Relaxed point defects in NaAsCs2 (Cmcm)

Each is one defect in a periodic cell, named by the atoms that it adds and removes. Nearby atoms may have rearranged, and its site needn't be the most stable one. Unless it was free, the lattice is the bulk crystal's, which may come from another functional.

One As vacancy (As11Cs24Na12, charge +1), relaxed in r2SCAN+rVV10:
47
Lattice="11.2301 0 0 0 0 12.9709 5.6151 -13.4784 0" pbc="T T T"
Na 11.219 -8.984 0.004
Na 11.22 -0.037 0.006
Cs 9.388 -12.402 1.62
Cs 13.046 -12.389 1.625
Cs 3.655 -7.678 1.609
Cs 7.565 -7.676 1.619
As 11.233 -6.65 1.62
Cs 1.885 -3.302 1.624
Cs 9.356 -3.302 1.615
As 5.607 -2.171 1.615
Na 11.23 -8.987 3.236
Na 5.603 -4.477 3.24
Na 11.217 -0.056 3.241
As 11.217 -11.321 4.842
As 5.605 -6.848 4.799
Cs 9.365 -5.635 4.876
Cs 13.11 -5.637 4.873
As 11.231 -2.311 4.903
Cs 3.736 -1.21 4.88
Cs 7.498 -1.22 4.881
Cs 7.557 -10.116 5.029
Cs 14.91 -10.101 5.041
Na 5.61 -13.455 6.486
Na 11.241 -9.006 6.486
Na 5.622 -4.529 6.456
Cs 9.354 -12.376 8.095
Cs 13.096 -12.379 8.107
As 5.623 -11.121 8.102
Cs 3.74 -7.657 8.101
Cs 7.491 -7.689 8.106
As 11.245 -6.693 8.108
Cs 1.882 -3.321 8.098
Cs 9.353 -3.317 8.109
As 5.629 -2.237 8.103
Na 5.605 -13.454 9.723
Na 11.241 -9.005 9.726
Na 5.622 -4.53 9.749
Cs 7.552 -10.125 11.176
Cs 14.906 -10.099 11.162
Cs 9.364 -5.642 11.33
Cs 13.111 -5.625 11.341
As 11.224 -2.302 11.318
Cs 3.73 -1.207 11.32
Cs 7.494 -1.208 11.337
As 11.217 -11.321 11.373
As 5.611 -6.849 11.404
Na 5.606 -4.479 12.965

One As vacancy (As11Cs24Na12, charge +2, atomic moments summing to 0.2 μB), relaxed in r2SCAN+rVV10:
47
Lattice="11.2301 0 0 0 0 12.9709 5.6151 -13.4784 0" pbc="T T T"
Na 11.223 -8.987 0.012
Na 5.604 -4.477 0
Cs 9.384 -12.431 1.619
Cs 13.051 -12.419 1.618
Cs 3.634 -7.656 1.612
Cs 7.587 -7.659 1.618
As 11.229 -6.643 1.618
Cs 9.335 -3.354 1.617
Cs 1.904 -3.348 1.625
As 5.61 -2.159 1.616
Na 11.23 -8.99 3.227
Na 5.602 -4.475 3.236
Na 11.207 -0.071 3.254
As 11.218 -11.333 4.825
As 5.604 -6.86 4.783
Cs 13.114 -5.651 4.865
Cs 9.352 -5.644 4.874
As 11.23 -2.282 4.869
Cs 3.758 -1.226 4.893
Cs 7.476 -1.225 4.888
Cs 7.575 -10.087 5.068
Cs 14.89 -10.077 5.082
Na 5.627 -4.538 6.442
Na 5.613 -13.447 6.497
Na 11.242 -9.007 6.482
Cs 9.358 -12.383 8.095
Cs 13.088 -12.387 8.108
As 5.625 -11.114 8.101
Cs 3.733 -7.618 8.103
Cs 7.489 -7.642 8.106
As 11.24 -6.684 8.104
Cs 1.899 -3.314 8.11
Cs 9.343 -3.302 8.105
As 5.634 -2.257 8.1
Na 5.609 -13.443 9.714
Na 11.243 -9.005 9.729
Na 5.625 -4.536 9.762
Cs 7.578 -10.092 11.134
Cs 14.891 -10.073 11.127
Cs 9.351 -5.646 11.328
Cs 3.756 -1.217 11.308
Cs 7.477 -1.223 11.323
As 11.223 -11.33 11.392
As 5.608 -6.859 11.421
Cs 13.112 -5.64 11.35
As 11.227 -2.271 11.354
Na 11.216 -0.058 12.965

One interstitial As atom (As13Cs24Na12, charge +1), loosely relaxed in r2SCAN+rVV10:
49
Lattice="11.2301 0 0 0 0 12.9709 5.6151 -13.4784 0" pbc="T T T"
As 12.141 -8.768 0.016
Na 5.948 -4.675 0.128
Na 11.174 -0.023 0.103
As 11.088 -6.824 1.278
Cs 12.918 -12.142 1.565
Cs 9.457 -3.537 1.585
Cs 2.015 -3.378 1.628
As 5.696 -2.27 1.605
As 5.387 -11.215 1.743
Cs 3.733 -7.773 1.705
Cs 9.131 -12.389 1.826
Cs 7.362 -8.126 2.051
Na 11.22 -9.211 2.854
Na 11.136 -0.106 3.247
Na 5.715 -4.527 3.347
Cs 7.574 -1.145 4.635
Cs 9.489 -5.904 4.824
As 11.327 -2.467 4.768
As 11.105 -11.299 4.871
Cs 14.879 -10.156 4.881
Cs 13.263 -5.719 4.927
As 5.737 -6.8 5.05
Cs 3.812 -1.276 4.969
Cs 7.425 -10.304 5.085
Na 0.087 -0.156 6.423
Na 11.348 -8.992 6.468
Na 5.745 -4.477 6.642
Cs 9.435 -3.268 7.786
Cs 13.141 -12.354 7.964
As 11.531 -6.647 8.044
As 5.549 -11.337 8.051
Cs 9.385 -12.237 8.217
Cs 4.007 -7.897 8.186
Cs 2.017 -3.32 8.196
Cs 7.821 -7.97 8.268
As 5.763 -2.188 8.325
Na 11.245 -0.101 9.715
Na 5.897 -4.622 9.881
Na 11.479 -8.705 9.977
Cs 9.734 -5.232 10.977
Cs 7.15 -10.578 11.354
Cs 13.465 -5.739 11.401
As 11.49 -2.266 11.446
Cs 14.825 -10.18 11.474
As 6.271 -6.997 11.521
Cs 3.861 -1.168 11.474
Cs 7.69 -1.248 11.451
As 10.676 -10.563 11.944
Na 9.207 -8.063 12.408

One interstitial As atom (As13Cs24Na12, charge +3), relaxed in r2SCAN+rVV10:
49
Lattice="11.2301 0 0 0 0 12.9709 5.6151 -13.4784 0" pbc="T T T"
Na 6.131 -4.659 0.141
Na 11.181 -0.048 0.068
As 11.242 -6.666 1.481
Cs 12.863 -12.235 1.584
Cs 9.536 -3.411 1.626
As 5.824 -2.246 1.586
As 5.212 -11.244 1.669
Cs 3.797 -7.612 1.719
Cs 2.14 -3.313 1.657
Cs 9.006 -12.58 1.86
Cs 7.319 -8.458 2.124
Na 10.947 -9.345 2.706
Na 5.812 -4.538 3.31
Na 11.106 -0.064 3.26
Cs 7.604 -1.163 4.653
As 10.954 -11.331 4.797
Cs 14.757 -10.147 4.795
Cs 9.435 -5.977 4.796
As 11.392 -2.433 4.773
Cs 13.233 -5.761 4.939
Cs 3.859 -1.432 4.915
As 5.695 -6.834 4.971
Cs 7.309 -10.362 5.239
Na 11.273 -9.057 6.419
Na 11.261 -0.149 6.452
Na 5.725 -4.526 6.601
Cs 9.446 -3.305 7.704
Cs 13.137 -12.375 7.892
Cs 9.3 -12.471 8.02
As 5.473 -11.354 8.144
Cs 3.953 -7.951 8.104
As 11.548 -6.791 8.086
Cs 2.04 -3.344 8.113
Cs 7.738 -7.896 8.248
As 5.828 -2.233 8.277
Na 0.083 -0.159 9.741
Na 6.042 -4.637 9.851
Na 11.322 -8.813 10.003
Cs 9.981 -5.201 10.918
Cs 2.547 -5.614 11.279
Cs 7.224 -10.578 11.363
Cs 7.868 -1.362 11.394
Cs 3.989 -1.28 11.422
Cs 14.818 -10.053 11.505
As 6.248 -6.994 11.55
As 11.676 -2.305 11.464
As 10.524 -10.112 12.564
Na 8.929 -7.636 12.575
As 11.995 -8.285 12.902

One interstitial As atom (As13Cs24Na12, charge -1), relaxed in r2SCAN+rVV10:
49
Lattice="11.2301 0 0 0 0 12.9709 5.6151 -13.4784 0" pbc="T T T"
Na 11.473 -8.915 0.032
Na 5.593 -4.63 0.053
Cs 8.005 -8.428 0.877
Cs 9.336 -12.402 1.642
As 5.658 -11.346 1.594
As 10.671 -6.529 1.601
Cs 9.232 -3.192 1.611
As 5.538 -2.259 1.643
Cs 13.094 -12.166 1.653
As 13.047 -7.24 1.683
Cs 1.756 -3.557 1.651
Cs 4.805 -7.886 1.906
Na 11.328 -8.927 3.229
Na 11.241 -0.114 3.238
Na 5.574 -4.567 3.323
As 11.118 -11.299 4.842
Cs 7.447 -10.077 4.78
Cs 14.83 -10.031 4.763
Cs 3.667 -1.25 4.829
Cs 9.296 -5.674 4.914
Cs 13.118 -5.723 4.9
As 11.178 -2.38 4.902
Cs 7.443 -1.112 4.891
As 5.69 -6.721 5.178
Na 11.188 -0.016 6.417
Na 11.195 -9.004 6.484
Na 5.61 -4.364 6.606
Cs 9.316 -12.373 8.027
As 5.51 -11.192 7.982
Cs 9.307 -3.334 8.046
Cs 7.58 -7.86 8.111
As 11.314 -6.728 8.123
Cs 1.866 -3.422 8.119
Cs 13.068 -12.179 8.182
Cs 3.795 -7.869 8.179
As 5.614 -2.065 8.207
Na 11.079 -0.023 9.632
Na 11.137 -8.995 9.771
Na 5.689 -4.463 9.755
Cs 7.343 -10.512 10.995
Cs 9.403 -5.559 11.205
As 11.193 -2.336 11.233
As 5.836 -6.84 11.253
As 11.041 -11.253 11.446
Cs 13.202 -5.738 11.414
Cs 3.658 -1.216 11.385
Cs 7.426 -1.097 11.41
Cs 14.876 -9.848 11.725
Na 11.214 -0.115 12.923

One interstitial As atom (As13Cs24Na12, charge +2, atomic moments summing to 0.4 μB), relaxed in r2SCAN+rVV10:
49
Lattice="11.2301 0 0 0 0 12.9709 5.6151 -13.4784 0" pbc="T T T"
Na 11.188 -0.045 0.076
Na 6.134 -4.687 0.168
As 11.144 -6.687 1.457
Cs 12.855 -12.24 1.577
Cs 2.122 -3.358 1.638
Cs 9.537 -3.364 1.626
As 5.8 -2.263 1.587
As 5.22 -11.238 1.684
Cs 3.784 -7.654 1.728
Cs 8.997 -12.581 1.865
Cs 7.344 -8.392 2.1
Na 11.003 -9.375 2.648
Na 5.801 -4.536 3.326
Na 11.107 -0.056 3.27
Cs 7.618 -1.141 4.695
As 10.962 -11.342 4.799
Cs 14.749 -10.14 4.842
Cs 9.443 -5.962 4.773
As 11.406 -2.431 4.776
Cs 13.227 -5.77 4.897
Cs 3.873 -1.432 4.913
As 5.711 -6.821 5.006
Cs 7.298 -10.37 5.183
Na 11.264 -9.047 6.4
Na 11.261 -0.151 6.452
Na 5.745 -4.518 6.631
Cs 9.483 -3.351 7.753
Cs 9.288 -12.426 8.041
Cs 13.102 -12.335 7.951
As 11.541 -6.76 8.043
As 5.438 -11.345 8.113
Cs 3.969 -7.91 8.134
Cs 2.069 -3.337 8.106
Cs 7.755 -7.944 8.243
As 5.833 -2.216 8.299
Na 11.279 -0.135 9.724
Na 6.044 -4.618 9.884
Na 11.317 -8.755 10.016
Cs 9.993 -5.231 10.995
Cs 2.52 -5.622 11.28
Cs 7.17 -10.605 11.361
As 11.694 -2.278 11.438
Cs 7.868 -1.334 11.4
Cs 4.005 -1.183 11.447
Cs 14.802 -10.059 11.505
As 6.25 -6.998 11.54
As 10.545 -10.219 12.444
Na 8.975 -7.739 12.52
As 12.016 -8.338 12.902

One interstitial Cs atom (As12Cs25Na12, charge +1), relaxed in r2SCAN+rVV10:
49
Lattice="11.2301 0 0 0 0 12.9709 5.6151 -13.4784 0" pbc="T T T"
Cs 13.97 -9.73 1.158
Cs 9.404 -12.306 1.635
As 5.821 -11.283 1.621
Cs 7.27 -7.895 1.624
As 11.273 -6.683 1.65
Cs 9.316 -3.503 1.628
Cs 1.732 -3.072 1.566
As 5.341 -2.392 1.605
Cs 3.721 -6.334 1.724
Cs 13.024 -13.112 1.775
Na 11.167 -0.057 3.247
Na 11.193 -8.995 3.277
Na 5.904 -4.39 3.409
As 11.41 -11.375 4.798
Cs 7.628 -10.192 4.84
As 11.078 -2.384 4.85
Cs 3.67 -1.196 4.85
Cs 15.108 -10.154 4.861
As 5.656 -6.772 4.893
Cs 9.345 -5.822 4.878
Cs 13.045 -5.526 4.947
Cs 7.474 -1.304 5.128
Na 11.255 -0.071 6.429
Na 11.363 -9.07 6.473
Na 5.58 -4.493 6.543
Cs 3.763 -7.66 7.894
As 5.799 -11.232 7.99
Cs 9.438 -12.287 8.11
Cs 13.183 -12.319 8.09
Cs 7.546 -7.884 8.121
As 11.288 -6.757 8.103
Cs 9.321 -3.465 8.091
Cs 1.847 -3.265 8.151
As 5.552 -2.187 8.167
Na 5.571 -4.559 9.708
Na 0.045 -0.05 9.654
Na 11.358 -9.048 9.763
Cs 15.136 -10.084 10.757
Cs 7.484 -1.191 11.22
As 5.601 -6.872 11.335
Cs 9.372 -5.71 11.313
Cs 13.118 -5.666 11.287
As 11.126 -2.345 11.3
Cs 7.584 -10.259 11.38
Cs 3.695 -1.154 11.382
As 11.466 -11.286 11.515
Na 5.841 -4.456 12.803
Na 10.908 -8.901 12.946
Na 11.107 -0.002 12.892

One interstitial Na atom (As12Cs24Na13, charge +1), relaxed in r2SCAN+rVV10:
49
Lattice="11.2301 0 0 0 0 12.9709 5.6151 -13.4784 0" pbc="T T T"
Na 5.6 -8.992 0
Na 11.229 -8.986 0
Na 5.613 -4.552 0.032
Cs 9.343 -12.296 1.601
Cs 13.118 -12.287 1.616
Cs 1.862 -3.306 1.618
Cs 9.352 -3.305 1.606
As 5.614 -2.204 1.588
As 5.627 -11.15 1.674
As 11.219 -6.648 1.664
Cs 3.512 -7.521 1.962
Cs 7.694 -7.538 1.979
Na 11.229 -0.012 3.229
Na 11.227 -8.99 3.271
Na 5.61 -4.435 3.305
As 11.22 -2.314 4.832
Cs 3.73 -1.207 4.806
Cs 7.495 -1.22 4.803
As 11.227 -11.323 4.85
Cs 7.498 -10.188 4.892
Cs 14.972 -10.175 4.89
As 5.6 -6.762 4.934
Cs 9.368 -5.553 4.978
Cs 13.085 -5.565 4.986
Na 11.225 -0.033 6.445
Na 11.236 -8.992 6.488
Na 5.61 -4.468 6.522
Cs 9.369 -12.4 7.985
Cs 13.085 -12.423 7.983
As 5.625 -11.21 8.026
Cs 3.728 -7.778 8.071
Cs 7.484 -7.792 8.074
As 11.23 -6.648 8.112
As 5.617 -2.186 8.138
Cs 1.88 -3.28 8.164
Cs 9.343 -3.275 8.163
Na 11.23 -8.971 9.7
Na 5.602 -4.491 9.74
Na 11.227 -0.051 9.664
Cs 7.707 -10.436 11.007
Cs 14.75 -10.433 10.975
As 11.229 -11.318 11.3
As 5.597 -6.824 11.306
Cs 9.335 -5.679 11.352
Cs 13.11 -5.672 11.366
As 11.223 -2.281 11.381
Cs 3.744 -1.183 11.351
Cs 7.485 -1.184 11.361
Na 5.615 -13.413 12.937

As in place of one Cs atom (As13Cs23Na12, charge +2), relaxed in r2SCAN+rVV10:
48
Lattice="11.2301 0 0 0 0 12.9709 5.6151 -13.4784 0" pbc="T T T"
Na 10.919 -8.969 0.121
Cs 3.999 -8.039 1.377
Cs 9.347 -12.346 1.548
Cs 2.034 -3.179 1.548
As 5.66 -2.189 1.462
Cs 13.106 -12.304 1.592
As 5.486 -11.301 1.684
Cs 9.335 -3.362 1.655
As 9.526 -7.088 1.965
As 7.178 -7.252 2.38
Na 5.79 -4.45 3.033
Na 11.266 -0.158 3.222
Na 10.954 -9.073 3.395
As 6.058 -6.872 4.52
Cs 7.609 -10.253 4.634
Cs 15.012 -10.209 4.79
As 11.387 -2.473 4.802
Cs 3.836 -1.091 4.847
Cs 7.63 -1.135 4.762
As 11.339 -11.338 4.883
Cs 13.184 -5.621 4.979
Cs 9.38 -5.57 5.177
Na 5.878 -4.535 6.359
Na 0.073 -0.108 6.38
Na 11.328 -9.034 6.545
As 5.576 -11.251 7.904
As 5.721 -2.203 7.888
Cs 3.764 -7.886 8.001
Cs 13.107 -12.356 8.057
As 11.337 -6.665 8.087
Cs 1.98 -3.174 8.087
Cs 9.298 -12.157 8.192
Cs 9.464 -3.209 8.155
Cs 7.571 -8.189 8.266
Na 5.564 -4.405 9.604
Na 5.733 -13.428 9.709
Na 11.323 -8.94 9.786
As 5.341 -6.776 11.043
Cs 15.058 -10.323 11.141
Cs 13.039 -5.606 11.16
Cs 9.102 -5.662 11.269
Cs 7.603 -1.158 11.35
Cs 3.831 -1.144 11.269
As 11.293 -2.329 11.354
As 11.266 -11.188 11.453
Cs 7.47 -9.412 12.365
Na 5.678 -4.682 12.922
Na 0.078 0 12.92

As in place of one Cs atom (As13Cs23Na12, charge -2), relaxed in r2SCAN+rVV10:
48
Lattice="11.2301 0 0 0 0 12.9709 5.6151 -13.4784 0" pbc="T T T"
Na 11.046 -8.983 0.059
Cs 12.99 -12.31 1.623
Cs 9.225 -12.177 1.61
As 5.452 -11.414 1.617
Cs 5.537 -7.829 1.619
As 9.029 -7.552 1.615
As 11.399 -6.595 1.619
Cs 9.324 -3.605 1.625
Cs 1.917 -3.442 1.619
As 5.632 -2.24 1.619
Na 11.038 -8.986 3.178
Na 5.637 -4.553 3.288
Na 11.158 -0.181 3.253
Cs 7.497 -9.819 4.424
Cs 14.86 -10.014 4.688
As 11.152 -11.315 4.82
Cs 9.188 -5.85 4.778
Cs 3.728 -1.132 4.835
Cs 13.002 -5.753 4.901
As 11.237 -2.413 4.941
Cs 7.518 -1.143 4.869
As 5.394 -6.673 5.16
Na 16.799 -13.469 6.46
Na 11.133 -9.044 6.461
Na 5.533 -4.316 6.57
Cs 9.194 -12.202 8.101
Cs 12.994 -12.224 8.102
As 5.437 -11.187 8.103
Cs 7.331 -7.958 8.102
Cs 3.568 -7.886 8.108
As 11.084 -6.775 8.102
Cs 9.314 -3.479 8.101
Cs 1.883 -3.418 8.111
As 5.594 -1.959 8.104
Na 5.533 -4.316 9.64
Na 16.805 -13.475 9.738
Na 11.132 -9.044 9.742
As 5.411 -6.67 11.053
Cs 13.017 -5.762 11.316
As 11.249 -2.414 11.268
Cs 7.536 -1.142 11.344
As 11.17 -11.311 11.39
Cs 9.208 -5.836 11.43
Cs 3.744 -1.135 11.366
Cs 14.869 -10.022 11.52
Cs 7.499 -9.806 11.778
Na 5.65 -4.557 12.926
Na 11.168 -0.179 12.947

As in place of one Cs atom (As13Cs23Na12, charge +1, atomic moments summing to 0.4 μB), relaxed in r2SCAN+rVV10:
48
Lattice="11.2301 0 0 0 0 12.9709 5.6151 -13.4784 0" pbc="T T T"
Na 5.787 -4.8 0.051
Na 10.982 -8.975 0.155
Cs 4.171 -8.058 1.436
As 5.579 -2.175 1.398
Cs 9.304 -12.413 1.528
Cs 1.966 -3.238 1.498
Cs 13.049 -12.321 1.593
As 5.433 -11.399 1.65
Cs 9.273 -3.352 1.686
As 9.675 -7.031 1.98
As 7.283 -6.768 2.324
Na 5.718 -4.323 3.115
Na 11.243 -0.209 3.211
Na 10.965 -9.102 3.402
Cs 7.571 -10.048 4.378
As 6.069 -6.774 4.527
Cs 14.977 -10.303 4.802
As 11.392 -2.501 4.824
Cs 7.61 -1.114 4.809
As 11.291 -11.364 4.906
Cs 13.142 -5.677 4.88
Cs 3.802 -1.099 4.854
Cs 9.394 -5.549 5.228
Na 5.845 -4.536 6.421
Na 0.11 -0.114 6.363
Na 11.319 -9.054 6.547
As 5.529 -11.268 7.89
Cs 3.822 -7.861 7.929
As 5.711 -2.179 7.925
Cs 13.063 -12.338 8.12
Cs 9.252 -12.157 8.136
As 11.384 -6.693 8.085
Cs 1.977 -3.286 8.08
Cs 9.452 -3.197 8.163
Cs 7.599 -8.237 8.27
Na 5.722 -13.452 9.686
Na 5.582 -4.379 9.672
Na 11.332 -8.948 9.792
As 5.401 -6.799 11.009
Cs 15.1 -10.295 11.147
Cs 13.092 -5.687 11.191
Cs 3.782 -1.173 11.22
Cs 9.173 -5.664 11.274
As 11.276 -2.389 11.292
Cs 7.565 -1.158 11.366
As 11.231 -11.19 11.455
Cs 7.519 -9.363 12.51
Na 11.226 -0.083 12.895

As in place of one Cs atom (As13Cs23Na12, charge -1, atomic moments summing to 0.4 μB), relaxed in r2SCAN+rVV10:
48
Lattice="11.2301 0 0 0 0 12.9709 5.6151 -13.4784 0" pbc="T T T"
Na 11.07 -9.025 0.073
Cs 9.254 -12.275 1.612
Cs 13.029 -12.348 1.622
As 5.495 -11.421 1.618
Cs 5.497 -7.861 1.619
As 9.101 -7.4 1.61
As 11.393 -6.6 1.623
Cs 9.292 -3.537 1.62
Cs 1.916 -3.299 1.62
As 5.601 -2.224 1.62
Na 11.059 -9.035 3.158
Na 5.612 -4.536 3.288
Na 11.151 -0.181 3.263
Cs 7.486 -9.883 4.466
Cs 14.879 -10.079 4.731
As 11.155 -11.296 4.813
Cs 13.03 -5.77 4.86
Cs 9.166 -5.747 4.909
As 11.203 -2.436 4.928
Cs 3.701 -1.135 4.87
Cs 7.488 -1.147 4.871
As 5.419 -6.7 5.126
Na 11.138 -9.017 6.462
Na 11.19 -0.015 6.466
Na 5.501 -4.339 6.562
Cs 9.21 -12.2 8.101
Cs 13.006 -12.234 8.105
As 5.475 -11.205 8.109
Cs 7.345 -7.967 8.104
Cs 3.585 -7.898 8.11
As 11.098 -6.732 8.096
Cs 1.857 -3.431 8.109
Cs 9.298 -3.378 8.098
As 5.587 -1.983 8.103
Na 5.536 -4.335 9.649
Na 11.129 -9.017 9.738
Na 11.196 -0.021 9.742
As 5.44 -6.694 11.09
Cs 9.187 -5.734 11.285
As 11.214 -2.44 11.285
Cs 3.713 -1.137 11.331
Cs 7.502 -1.144 11.344
As 11.169 -11.291 11.395
Cs 13.046 -5.78 11.352
Cs 14.888 -10.086 11.475
Cs 7.49 -9.879 11.742
Na 5.627 -4.536 12.929
Na 11.161 -0.182 12.944

As in place of one Na atom (As13Cs24Na11, charge +2), relaxed in r2SCAN+rVV10:
48
Lattice="11.2301 0 0 0 0 12.9709 5.6151 -13.4784 0" pbc="T T T"
Cs 9.056 -12.527 1.344
As 11.2 -6.71 1.524
Cs 7.483 -7.859 1.626
Cs 3.663 -7.764 1.6
Cs 9.455 -3.373 1.646
As 5.766 -2.188 1.576
Cs 12.887 -12.247 1.697
As 5.492 -11.153 1.791
Cs 2.135 -3.549 1.89
Na 11.347 -0.389 2.799
Na 11.128 -9.032 3.181
Na 5.725 -4.519 3.205
As 5.586 -6.883 4.792
Cs 9.353 -5.765 4.791
As 11.285 -2.392 4.825
Cs 7.589 -1.172 4.801
Cs 3.835 -1.094 4.795
As 11.163 -11.268 4.888
Cs 7.474 -10.313 4.914
Cs 14.891 -10.259 4.916
Cs 13.093 -5.942 4.855
Na 5.631 -4.55 6.405
Na 11.22 -0.055 6.419
Na 11.188 -8.957 6.514
Cs 1.98 -3.364 7.82
Cs 9.327 -3.345 7.924
Cs 7.482 -7.854 8.021
Cs 3.733 -7.791 8.034
As 5.692 -2.23 8.035
Cs 9.296 -12.362 8.094
Cs 13.046 -12.373 8.083
As 5.537 -11.275 8.114
As 11.243 -6.629 8.17
Na 11.143 -9.036 9.7
Na 5.665 -4.523 9.685
Na 5.631 -13.266 10.088
Cs 14.7 -9.949 11.186
Cs 3.921 -1.28 11.241
As 11.062 -11.371 11.307
Cs 7.365 -10.171 11.252
As 5.577 -6.839 11.325
Cs 9.239 -5.867 11.322
Cs 13.16 -5.745 11.339
Cs 7.677 -0.961 11.493
As 0.507 -1.142 12.733
As 16.255 -12.555 12.946
Na 11.111 -9.078 12.945
Na 5.701 -4.495 12.918

As in place of one Na atom (As13Cs24Na11, charge +1, atomic moments summing to 0.4 μB), relaxed in r2SCAN+rVV10:
48
Lattice="11.2301 0 0 0 0 12.9709 5.6151 -13.4784 0" pbc="T T T"
As 16.077 -12.723 0.029
Cs 9.007 -12.566 1.303
As 11.196 -6.712 1.541
Cs 3.655 -7.796 1.589
Cs 7.459 -7.826 1.607
Cs 9.532 -3.31 1.618
As 5.824 -2.206 1.598
Cs 12.834 -12.205 1.679
As 5.489 -11.124 1.714
Cs 2.176 -3.522 1.874
Na 11.307 -0.36 2.732
Na 11.105 -9.026 3.209
Na 5.739 -4.525 3.228
Cs 7.444 -10.32 4.834
As 5.583 -6.906 4.793
Cs 13.099 -5.895 4.848
Cs 9.346 -5.732 4.79
As 11.346 -2.372 4.806
Cs 3.871 -1.078 4.783
Cs 7.635 -1.119 4.775
Cs 14.886 -10.249 4.901
As 11.142 -11.238 4.95
Na 5.652 -4.584 6.406
Na 11.236 -0.041 6.397
Na 11.183 -8.92 6.541
Cs 2.005 -3.323 7.851
Cs 9.372 -3.296 7.919
As 5.73 -2.249 7.986
Cs 9.26 -12.356 8.107
Cs 13.024 -12.375 8.106
As 5.51 -11.278 8.105
Cs 7.455 -7.958 8.064
Cs 3.71 -7.808 8.057
As 11.235 -6.586 8.189
Na 11.127 -8.998 9.719
Na 5.679 -4.524 9.666
Na 5.653 -13.263 10.124
Cs 14.696 -10.022 11.215
Cs 4.031 -1.293 11.22
As 11.039 -11.344 11.297
As 5.554 -6.831 11.318
Cs 9.226 -5.848 11.328
Cs 7.274 -10.282 11.383
Cs 13.139 -5.695 11.367
Cs 7.72 -1.013 11.521
As 0.627 -1.186 12.616
Na 5.718 -4.506 12.936
Na 11.087 -9.067 12.956

As in place of one Na atom (As13Cs24Na11, charge -1, atomic moments summing to 0.4 μB), loosely relaxed in r2SCAN+rVV10:
48
Lattice="11.2301 0 0 0 0 12.9709 5.6151 -13.4784 0" pbc="T T T"
Na 11.167 -9.016 0.007
Na 5.669 -4.465 0.011
Cs 9.091 -12.428 1.55
Cs 1.933 -3.25 1.52
Cs 9.477 -3.153 1.494
Cs 3.672 -7.661 1.617
Cs 7.435 -7.749 1.637
As 11.186 -6.696 1.613
As 5.705 -2.156 1.623
Cs 13.07 -12.278 1.677
As 5.445 -10.85 1.888
Na 11.204 -0.093 2.701
Na 11.146 -9.025 3.226
Na 5.649 -4.437 3.286
Cs 9.341 -5.602 4.775
Cs 13.094 -5.646 4.809
As 11.263 -2.28 4.76
Cs 7.542 -1.135 4.85
As 11.126 -11.3 4.896
Cs 7.415 -10.115 4.899
Cs 14.866 -10.04 4.936
As 5.588 -6.744 4.927
Cs 3.74 -1.14 4.855
Na 5.587 -13.41 6.313
Na 11.169 -8.95 6.479
Na 5.606 -4.468 6.55
Cs 1.88 -3.309 8.027
Cs 9.341 -3.304 8.05
Cs 9.289 -12.299 8.123
Cs 13.071 -12.291 8.101
As 5.557 -11.203 8.106
As 11.233 -6.652 8.129
As 5.643 -2.124 8.121
Cs 3.721 -7.876 8.233
Cs 7.48 -7.906 8.218
Na 11.221 -8.998 9.738
Na 5.619 -4.441 9.754
Na 5.65 -13.416 9.868
As 11.228 -2.471 11.244
As 11.186 -11.314 11.358
As 5.59 -6.785 11.355
Cs 9.318 -5.726 11.377
Cs 13.11 -5.731 11.374
Cs 3.745 -1.172 11.35
Cs 7.67 -1.049 11.437
Cs 7.391 -10.442 11.542
Cs 14.972 -10.406 11.539
As 0.364 -0.457 12.682

Cs in place of one As atom (As11Cs25Na12, charge +2), loosely relaxed in r2SCAN+rVV10:
48
Lattice="11.2301 0 0 0 0 12.9709 5.6151 -13.4784 0" pbc="T T T"
Na 11.218 -9.056 0.011
Cs 9.418 -12.529 1.62
Cs 13.013 -12.497 1.622
Cs 3.461 -6.785 1.601
Cs 7.735 -6.814 1.616
As 11.215 -6.677 1.616
Cs 9.405 -3.258 1.612
Cs 1.863 -3.235 1.62
As 5.63 -2.292 1.617
Cs 5.565 -9.65 1.651
Na 11.218 -9.055 3.229
Na 5.603 -4.486 3.337
Na 11.223 -0.17 3.28
As 5.587 -7.031 4.689
As 11.214 -11.42 4.846
As 11.255 -2.403 4.924
Cs 3.753 -1.304 4.889
Cs 7.525 -1.308 4.886
Cs 9.382 -5.678 4.96
Cs 13.081 -5.689 4.951
Cs 7.626 -10.187 5.157
Cs 14.822 -10.193 5.199
Na 5.644 -4.741 6.437
Na 11.234 -9.106 6.497
Na 11.238 -0.044 6.481
Cs 9.346 -12.521 8.085
Cs 13.084 -12.534 8.112
As 5.631 -11.196 8.106
Cs 3.725 -7.665 8.104
Cs 7.469 -7.734 8.12
As 11.231 -6.778 8.105
Cs 1.894 -3.349 8.091
Cs 9.387 -3.346 8.111
As 5.652 -2.456 8.099
Na 11.236 -9.106 9.713
Na 11.227 -0.049 9.721
Na 5.63 -4.725 9.774
Cs 14.829 -10.179 11.023
Cs 7.616 -10.219 11.072
Cs 9.377 -5.695 11.245
Cs 13.074 -5.668 11.253
As 11.242 -2.403 11.281
Cs 3.739 -1.293 11.302
Cs 7.514 -1.3 11.331
As 11.217 -11.42 11.366
As 5.591 -7.024 11.504
Na 5.604 -4.484 12.867
Na 11.216 -0.168 12.93
